Relaxed surfaces of Ca3SiO5 (P4/ncc)

Miller indices refer to the conventional cell with roughly a = 6.6 Å, c = 10.2 Å. A slab's termination, or an adsorbate's site, needn't be the most stable one. Unless it was free, the lattice is the bulk crystal's, which may come from another functional.

A (102) slab (36 Ca, 60 O and 12 Si atoms), relaxed in r2SCAN:
108
Lattice="6.8537 0 0 0 17.047 0 0 0 27.5229" pbc="T T F"
O 1.296 11.331 7.664
O 1.532 2.856 7.861
Ca 0.836 0.566 7.972
O 5.872 2.093 8.028
O 5.568 12.474 7.966
Ca 1.118 9.16 8.321
Ca 3.559 11.562 8.434
Ca 3.681 2.616 8.62
Si 0.078 11.878 8.612
Si 0.132 3.105 8.665
O 6.518 4.638 8.853
O 2.839 0.51 9.104
O 3.281 9.401 9.09
O 0.156 16.014 9.298
O 0.171 7.468 9.379
Ca 5.105 6.161 9.65
O 6.592 10.61 9.622
O 0.626 13.037 9.622
Ca 5.506 14.266 9.702
Ca 1.549 5.668 9.812
Ca 1.966 14.758 9.834
O 0.381 2.545 10.213
O 3.511 4.258 10.167
O 3.533 12.773 10.283
Si 3.371 0.24 10.622
O 3.146 7.207 10.56
Si 3.288 8.838 10.627
O 3.947 15.762 10.686
Ca 6.697 0.42 11.007
O 4.504 1.32 11.102
Ca 6.77 8.894 11.08
O 2.069 9.602 11.405
Ca 5.41 3.411 11.532
Ca 1.557 11.958 11.487
O 4.594 9.176 11.554
O 2.137 0.442 11.683
Ca 1.991 2.868 11.789
Ca 4.939 11.516 11.75
O 5.54 5.777 11.877
O 1.454 14.425 12.01
O 1.198 5.133 12.105
O 5.8 13.617 12.088
Ca 3.35 5.919 12.56
Ca 3.655 14.497 12.619
Si 0.001 5.999 12.815
Si 0.059 14.548 12.823
O 0.323 7.589 12.923
O 6.373 16.098 12.891
O 6.835 1.995 13.084
O 3.721 3.705 13.147
O 6.768 10.584 13.109
O 3.187 12.297 13.173
Ca 4.898 0.676 13.673
Ca 1.806 9.13 13.68
Ca 1.471 0.096 13.85
Ca 5.233 8.688 13.842
O 6.614 5.521 14.35
O 3.341 7.235 14.414
O 0.294 14.114 14.376
O 3.408 15.824 14.439
O 2.946 1.721 14.631
O 3.75 10.229 14.6
Si 3.486 3.271 14.7
Si 3.428 11.819 14.708
Ca 0.228 3.321 14.904
Ca 6.777 11.9 14.963
O 2.373 4.202 15.435
O 4.625 12.685 15.418
O 4.881 3.394 15.512
O 2.113 12.041 15.646
Ca 5.418 14.95 15.734
O 5.564 0.329 15.84
Ca 1.512 6.303 15.773
Ca 4.984 5.86 16.036
O 1.167 8.642 15.969
Ca 1.983 14.408 15.991
O 5.495 8.217 16.118
Ca 3.343 8.924 16.443
O 1.077 16.498 16.421
Ca 3.27 0.351 16.516
O 0.52 2.056 16.837
Si 6.798 0.532 16.901
Si 6.715 8.98 16.896
O 6.573 10.611 16.963
O 0.106 5.045 17.24
O 3.807 15.273 17.31
O 0.084 13.561 17.356
Ca 5.393 3.06 17.688
Ca 4.976 12.15 17.711
Ca 2.079 3.552 17.821
O 4.053 4.782 17.901
O 3.165 7.209 17.9
Ca 1.678 11.658 17.873
O 3.598 10.35 18.144
O 3.583 1.804 18.225
O 6.266 0.261 18.419
O 6.707 8.418 18.433
O 3.091 13.18 18.67
Si 3.505 5.94 18.911
Si 3.559 14.714 18.858
Ca 0.255 15.202 18.903
Ca 0.132 6.256 19.089
Ca 4.545 8.659 19.202
O 2.445 15.725 19.495
Ca 4.263 0.206 19.551
O 2.141 5.344 19.557
O 4.959 14.962 19.662
O 4.722 6.487 19.859

A (102) slab (36 Ca, 60 O and 12 Si atoms), relaxed in r2SCAN with the first 44 atoms held:
108
Lattice="6.8537 0 0 0 17.047 0 0 0 27.5229" pbc="T T F"
Ca 1.479 6.342 11.585
Ca 5.375 14.866 11.585
O 5.608 0.22 11.733
O 4.672 3.564 11.715
O 1.246 8.744 11.733
O 2.181 12.087 11.715
Ca 4.905 5.965 11.864
Ca 1.948 14.488 11.864
O 5.608 8.159 12.166
O 1.246 16.682 12.166
Ca 3.427 0.373 12.551
Ca 3.427 8.896 12.551
Si 0 0.514 12.743
Si 0 9.038 12.743
O 0.364 2.102 12.796
O 6.49 10.626 12.796
O 0 5.086 13.162
O 3.063 6.697 13.246
O 0 13.609 13.162
O 3.791 15.221 13.246
Ca 1.948 3.587 13.622
Ca 4.905 12.111 13.622
Ca 5.375 3.209 13.901
Ca 1.479 11.733 13.901
O 6.49 0.099 14.277
O 0.364 8.623 14.277
O 3.427 1.711 14.361
O 3.427 10.234 14.361
O 3.791 4.694 14.727
O 3.063 13.218 14.727
Si 3.427 6.282 14.78
Si 3.427 14.806 14.78
Ca 0 6.424 14.972
Ca 0 14.947 14.972
O 4.672 7.161 15.357
O 2.181 15.685 15.357
Ca 1.479 0.832 15.659
Ca 5.375 9.355 15.659
O 1.246 3.233 15.808
O 2.181 6.576 15.79
O 5.608 11.756 15.808
O 4.672 15.1 15.79
Ca 4.905 0.454 15.938
Ca 1.948 8.977 15.938
O 5.356 5.843 7.845
O 1.498 14.367 7.845
Ca 6.055 3.585 7.949
Ca 0.798 12.109 7.949
O 1.003 5.098 8.085
O 5.85 13.622 8.085
Ca 3.217 5.638 8.63
Ca 3.637 14.161 8.63
Si 6.741 6.15 8.659
O 0.354 7.694 8.724
Si 0.113 14.673 8.659
O 6.499 16.217 8.724
O 4.05 3.567 9.12
O 2.804 12.091 9.12
O 6.736 2.008 9.311
O 0.118 10.532 9.311
Ca 4.962 0.566 9.613
Ca 1.892 9.089 9.613
Ca 1.377 0.283 9.831
Ca 5.476 8.807 9.831
O 6.486 5.689 10.242
O 3.367 7.225 10.227
O 0.368 14.212 10.242
O 3.487 15.748 10.227
O 3.07 1.662 10.644
Si 3.498 3.236 10.619
O 3.784 10.185 10.644
Si 3.356 11.759 10.619
Ca 0.051 3.484 10.969
Ca 6.802 12.007 10.969
O 2.266 4.206 11.114
O 4.588 12.729 11.114
O 5.693 2.591 16.409
O 1.161 11.114 16.409
Ca 3.478 3.313 16.554
Ca 3.376 11.836 16.554
Si 0.071 3.56 16.904
O 6.497 5.135 16.879
Si 6.783 12.084 16.904
O 0.357 13.658 16.879
O 3.059 1.107 17.281
O 0.06 8.095 17.296
O 3.795 9.631 17.281
O 6.794 16.619 17.296
Ca 4.804 6.513 17.692
Ca 2.05 15.037 17.692
Ca 1.535 6.231 17.91
Ca 5.319 14.754 17.91
O 3.309 4.788 18.212
O 3.545 13.311 18.212
O 0.623 3.229 18.403
O 6.231 11.753 18.403
O 3.073 7.626 18.799
O 3.781 16.15 18.799
Si 3.314 0.647 18.864
Ca 6.644 1.159 18.893
Si 3.54 9.17 18.864
Ca 0.21 9.682 18.893
O 4.43 1.698 19.437
O 2.423 10.222 19.437
Ca 2.628 3.211 19.574
Ca 4.225 11.735 19.574
O 1.929 0.953 19.678
O 4.925 9.477 19.678

A (101) slab (24 Ca, 40 O and 8 Si atoms), relaxed in r2SCAN with the first 32 atoms held:
72
Lattice="6.8537 0 0 0 12.2345 0 0 0 26.7052" pbc="T T F"
O 5.608 3.942 11.079
O 0.364 6.071 11.454
Ca 5.375 1.629 11.739
O 1.246 3.535 11.682
Ca 1.948 7.746 11.739
Ca 3.427 4.358 11.8
Si 0 4.556 11.933
Si 3.427 10.673 11.933
Ca 1.948 1.366 12.128
Ca 5.375 7.483 12.128
Ca 0 10.87 12.067
O 4.672 11.694 12.185
O 3.791 9.158 12.412
O 2.181 11.287 12.787
O 3.427 6.223 13.061
O 3.791 2.517 13.187
O 6.49 4.675 13.518
O 0 0.969 13.645
O 1.246 8.14 13.918
O 6.49 10.269 14.293
O 5.608 7.732 14.521
Ca 1.479 5.826 14.577
Ca 3.427 8.556 14.638
Ca 4.905 11.944 14.577
Si 3.427 2.636 14.772
Si 0 8.753 14.772
Ca 0 2.833 14.905
O 2.181 3.657 15.023
Ca 4.905 5.563 14.966
Ca 1.479 11.68 14.966
O 3.063 1.121 15.251
O 4.672 3.25 15.626
O 4.807 7.211 8.22
O 0.062 4.424 8.434
O 1.459 12.174 8.375
O 5.817 1.355 8.605
O 2.102 7.581 8.725
Ca 5.057 3.507 8.887
O 6.013 10.998 8.946
Ca 3.687 0.24 9.037
Ca 0.069 6.437 8.961
Si 3.48 6.688 9.035
Ca 1.277 9.803 9.047
Si 6.85 0.194 9.07
O 3.224 5.059 9.119
Ca 1.624 3.297 9.29
Ca 4.88 9.155 9.54
O 3.391 2.032 10.25
O 3.095 10.547 10.311
O 3.881 7.214 10.536
O 0.315 0.483 10.673
O 6.851 8.913 10.771
O 3.429 10.514 15.934
O 3.112 6.709 16.032
O 6.399 12.213 16.169
O 0.332 8.879 16.394
O 0.036 5.159 16.455
Ca 5.4 10.271 17.165
Ca 1.803 3.894 17.415
O 0.203 2.132 17.586
Si 3.43 6.998 17.635
Si 6.8 0.504 17.67
Ca 3.358 0.755 17.744
Ca 6.593 6.952 17.668
Ca 2.15 9.623 17.658
Ca 5.224 3.685 17.818
O 4.267 8.428 17.759
O 1.324 11.845 17.981
O 4.464 5.837 18.1
O 3.365 2.768 18.271
O 1.968 7.252 18.33
O 5.474 12.216 18.485

A (102) slab (60 Ca, 100 O and 20 Si atoms), relaxed in r2SCAN with the first 72 atoms held:
180
Lattice="6.8537 0 0 0 17.047 0 0 0 35.672" pbc="T T F"
Ca 1.479 0.197 13.901
Ca 5.375 8.72 13.901
O 6.49 5.61 14.277
O 0.364 14.134 14.277
O 3.427 7.222 14.361
O 3.427 15.745 14.361
O 3.063 1.681 14.727
O 3.791 10.205 14.727
Si 3.427 3.27 14.78
Si 3.427 11.793 14.78
Ca 0 3.411 14.972
Ca 0 11.935 14.972
O 2.181 4.149 15.357
O 4.672 12.672 15.357
Ca 1.479 6.342 15.659
Ca 5.375 14.866 15.659
O 5.608 0.22 15.808
O 4.672 3.564 15.79
O 1.246 8.744 15.808
O 2.181 12.087 15.79
Ca 4.905 5.965 15.938
Ca 1.948 14.488 15.938
O 5.608 8.159 16.24
O 1.246 16.682 16.24
Ca 3.427 0.373 16.626
Ca 3.427 8.896 16.626
Si 0 0.514 16.817
Si 0 9.038 16.817
O 0.364 2.102 16.87
O 6.49 10.626 16.87
O 0 5.086 17.236
O 0 13.609 17.236
O 3.063 6.697 17.321
O 3.791 15.221 17.321
Ca 1.948 3.587 17.696
Ca 4.905 12.111 17.696
Ca 5.375 3.209 17.976
Ca 1.479 11.733 17.976
O 6.49 0.099 18.351
O 3.427 1.711 18.436
O 0.364 8.623 18.351
O 3.427 10.234 18.436
O 3.791 4.694 18.802
O 3.063 13.218 18.802
Si 3.427 6.282 18.855
Si 3.427 14.806 18.855
Ca 0 6.424 19.046
Ca 0 14.947 19.046
O 4.672 7.161 19.432
O 2.181 15.685 19.432
Ca 1.479 0.832 19.734
Ca 5.375 9.355 19.734
O 1.246 3.233 19.882
O 2.181 6.576 19.864
O 5.608 11.756 19.882
O 4.672 15.1 19.864
Ca 4.905 0.454 20.013
Ca 1.948 8.977 20.013
O 5.608 2.648 20.315
O 1.246 11.171 20.315
Ca 3.427 3.385 20.7
Ca 3.427 11.909 20.7
Si 0 3.527 20.892
O 6.49 5.115 20.945
Si 0 12.05 20.892
O 0.364 13.639 20.945
O 0 8.098 21.311
O 0 16.622 21.311
O 3.063 1.186 21.395
O 3.791 9.71 21.395
Ca 4.905 6.6 21.771
Ca 1.948 15.123 21.771
O 1.307 11.303 7.675
Ca 0.864 0.553 7.918
O 1.581 2.807 7.887
O 5.577 12.473 7.942
O 5.926 2.057 8.101
Ca 1.184 9.166 8.389
Ca 3.589 11.564 8.443
Si 0.084 11.882 8.599
Ca 3.721 2.579 8.689
Si 0.183 3.112 8.678
O 6.575 4.656 8.736
O 2.831 0.478 9.128
O 3.395 9.392 9.07
O 0.171 16.034 9.274
O 0.191 7.47 9.388
Ca 5.148 6.152 9.568
O 0.65 13.062 9.568
O 6.589 10.649 9.655
Ca 5.53 14.283 9.71
Ca 1.559 5.666 9.833
Ca 1.994 14.773 9.769
O 3.532 4.233 10.23
O 0.419 2.672 10.267
O 3.551 12.763 10.305
O 3.199 7.197 10.513
Si 3.393 0.242 10.643
Si 3.327 8.828 10.603
O 3.941 15.758 10.718
Ca 6.772 0.467 10.966
O 4.562 1.312 11.061
Ca 6.744 8.905 11.08
O 2.054 9.587 11.292
Ca 1.522 11.946 11.452
Ca 5.428 3.396 11.584
O 4.564 9.172 11.627
O 2.193 0.527 11.726
O 5.633 5.784 11.76
Ca 4.938 11.516 11.783
Ca 2.016 2.937 11.851
O 1.451 14.401 11.901
O 5.792 13.641 12.06
O 1.279 5.178 12.154
Ca 3.456 5.924 12.518
Ca 3.606 14.405 12.578
Si 0.084 14.577 12.744
Si 0.035 6.041 12.763
O 6.445 16.137 12.815
O 0.386 7.621 12.9
O 6.785 10.6 13.095
O 6.814 2.046 13.155
O 3.105 12.192 13.226
O 3.8 3.703 13.25
Ca 4.871 0.574 13.624
Ca 1.974 9.131 13.613
Ca 1.444 6.222 22.048
Ca 5.401 14.713 22.059
O 0.373 3.093 22.422
O 6.532 11.652 22.446
O 3.388 4.75 22.517
O 3.358 13.243 22.577
O 3.813 16.222 22.772
Si 3.461 0.755 22.909
O 3.018 7.706 22.857
Si 3.511 9.266 22.928
Ca 0.179 9.438 23.094
Ca 0.029 0.873 23.154
O 4.706 1.618 23.518
O 2.365 10.203 23.612
Ca 5.442 3.859 23.821
O 4.877 9.442 23.771
O 2.207 1.012 23.912
O 5.62 6.269 23.946
Ca 1.511 12.328 23.889
O 1.137 14.671 24.045
Ca 2.001 3.4 24.088
Ca 4.949 11.897 24.22
O 5.48 14.257 24.38
O 1.136 5.485 24.611
Ca 3.317 14.939 24.592
Ca 3.345 6.33 24.706
Si 6.82 6.555 25.029
O 0.514 8.085 24.954
Si 6.754 15.015 25.069
O 6.625 16.646 25.159
O 0.106 2.563 25.442
O 3.846 4.124 25.405
O 0.124 11.08 25.367
Ca 4.986 1.13 25.839
Ca 5.421 9.07 25.903
Ca 2.103 9.561 25.962
O 3.163 13.194 26.017
Ca 1.722 0.645 26.105
O 4.077 10.782 26.104
O 3.618 16.374 26.284
O 3.598 7.81 26.398
O 6.258 6.319 26.544
O 6.822 14.451 26.602
O 3.148 2.14 26.936
Si 3.61 3.685 26.994
Ca 0.294 4.217 26.983
Si 3.511 11.962 27.073
Ca 0.162 12.279 27.229
Ca 4.611 14.678 27.283
O 2.499 4.739 27.571
O 2.151 11.371 27.73
O 5.007 3.99 27.785
Ca 4.291 6.243 27.754
O 4.733 12.541 27.997

A (102) slab (60 Ca, 100 O and 20 Si atoms), relaxed in r2SCAN with the first 72 atoms held:
180
Lattice="6.8537 0 0 0 17.047 0 0 0 35.672" pbc="T T F"
Ca 5.375 3.209 13.901
Ca 1.479 11.733 13.901
O 6.49 0.099 14.277
O 0.364 8.623 14.277
O 3.427 1.711 14.361
O 3.427 10.234 14.361
O 3.791 4.694 14.727
O 3.063 13.218 14.727
Si 3.427 6.282 14.78
Si 3.427 14.806 14.78
Ca 0 6.424 14.972
Ca 0 14.947 14.972
O 4.672 7.161 15.357
O 2.181 15.685 15.357
Ca 1.479 0.832 15.659
Ca 5.375 9.355 15.659
O 1.246 3.233 15.808
O 2.181 6.576 15.79
O 5.608 11.756 15.808
O 4.672 15.1 15.79
Ca 4.905 0.454 15.938
Ca 1.948 8.977 15.938
O 5.608 2.648 16.24
O 1.246 11.171 16.24
Ca 3.427 3.385 16.626
Ca 3.427 11.909 16.626
Si 0 3.527 16.817
Si 0 12.05 16.817
O 6.49 5.115 16.87
O 0.364 13.639 16.87
O 0 8.098 17.236
O 0 16.622 17.236
O 3.063 1.186 17.321
O 3.791 9.71 17.321
Ca 4.905 6.6 17.696
Ca 1.948 15.123 17.696
Ca 1.479 6.222 17.976
Ca 5.375 14.746 17.976
O 0.364 3.112 18.351
O 3.427 4.723 18.436
O 6.49 11.635 18.351
O 3.427 13.247 18.436
O 3.063 7.707 18.802
O 3.791 16.23 18.802
Si 3.427 0.771 18.855
Si 3.427 9.295 18.855
Ca 0 0.913 19.046
Ca 0 9.436 19.046
O 4.672 1.65 19.432
O 2.181 10.174 19.432
Ca 5.375 3.844 19.734
Ca 1.479 12.368 19.734
O 2.181 1.065 19.864
O 5.608 6.245 19.882
O 4.672 9.589 19.864
O 1.246 14.769 19.882
Ca 1.948 3.467 20.013
Ca 4.905 11.99 20.013
O 1.246 5.66 20.315
O 5.608 14.184 20.315
Ca 3.427 6.398 20.7
Ca 3.427 14.921 20.7
Si 0 6.539 20.892
O 0.364 8.128 20.945
Si 0 15.063 20.892
O 6.49 16.651 20.945
O 0 2.587 21.311
O 0 11.111 21.311
O 3.791 4.199 21.395
O 3.063 12.722 21.395
Ca 4.905 1.089 21.771
Ca 1.948 9.612 21.771
O 5.362 5.881 7.84
O 1.492 14.405 7.84
Ca 6.081 3.614 7.985
Ca 0.772 12.137 7.985
O 1.02 5.148 8.054
O 5.834 13.672 8.054
Ca 3.221 5.653 8.62
Ca 3.633 14.176 8.62
Si 6.748 6.174 8.654
Si 0.106 14.698 8.654
O 0.353 7.717 8.771
O 6.5 16.241 8.771
O 4.08 3.59 9.132
O 2.774 12.113 9.132
O 6.759 2.033 9.341
O 0.095 10.557 9.341
Ca 4.979 0.602 9.647
Ca 1.875 9.125 9.647
Ca 1.405 0.315 9.807
Ca 5.448 8.838 9.807
O 6.493 5.659 10.221
O 3.378 7.248 10.217
O 0.361 14.183 10.221
O 3.476 15.771 10.217
O 3.073 1.69 10.644
Si 3.526 3.255 10.629
O 3.781 10.213 10.644
Si 3.327 11.779 10.629
Ca 0.093 3.5 11.019
Ca 6.761 12.023 11.019
O 2.315 4.256 11.107
O 4.539 12.78 11.107
Ca 1.457 6.383 11.578
Ca 5.397 14.907 11.578
O 4.699 3.541 11.741
O 2.155 12.065 11.741
O 5.577 0.24 11.79
Ca 4.857 5.98 11.78
O 1.276 8.763 11.79
Ca 1.997 14.503 11.78
O 5.628 8.166 12.118
O 1.226 16.689 12.118
Ca 3.399 0.389 12.554
Ca 3.455 8.913 12.554
Si 0.004 0.523 12.75
Si 6.849 9.047 12.75
O 0.415 2.099 12.829
O 6.439 10.623 12.829
O 0.071 5.058 13.151
O 3.076 6.703 13.243
O 6.782 13.581 13.151
O 3.777 15.227 13.243
Ca 1.996 3.596 13.621
Ca 4.858 12.119 13.621
Ca 1.431 0.702 22.051
Ca 5.423 9.226 22.051
O 6.503 6.118 22.429
O 0.35 14.642 22.429
O 3.498 7.764 22.521
O 3.356 16.287 22.521
O 3.012 2.199 22.843
O 3.842 10.722 22.843
Si 3.422 3.775 22.922
Si 3.431 12.298 22.922
Ca 0.028 3.909 23.118
Ca 6.826 12.432 23.118
O 2.201 4.656 23.554
O 4.652 13.179 23.554
O 5.582 0.757 23.931
O 4.703 4.058 23.882
Ca 1.43 6.842 23.892
O 1.272 9.28 23.931
O 2.151 12.582 23.882
Ca 5.423 15.365 23.892
Ca 4.884 6.439 24.094
Ca 1.97 14.962 24.094
O 1.112 0.042 24.565
O 5.742 8.565 24.565
Ca 3.334 0.798 24.653
Ca 3.52 9.322 24.653
Si 6.754 1.043 25.043
O 0.354 2.608 25.028
Si 0.099 9.566 25.043
O 6.499 11.132 25.028
O 6.804 5.574 25.455
O 3.066 7.162 25.451
O 0.049 14.097 25.455
O 3.787 15.686 25.451
Ca 2.022 3.983 25.865
Ca 4.832 12.507 25.865
Ca 5.302 3.696 26.025
Ca 1.552 12.22 26.025
O 3.522 2.265 26.331
O 3.332 10.789 26.331
O 6.201 0.708 26.541
O 0.653 9.232 26.541
O 3.78 5.104 26.901
O 3.073 13.628 26.901
Si 3.321 6.647 27.018
Si 3.533 15.171 27.018
Ca 6.648 7.169 27.052
Ca 0.206 15.692 27.052
O 4.447 7.673 27.618
O 2.407 16.197 27.618
Ca 4.199 0.684 27.687
Ca 2.654 9.208 27.687
O 1.935 6.94 27.832
O 4.919 15.464 27.832
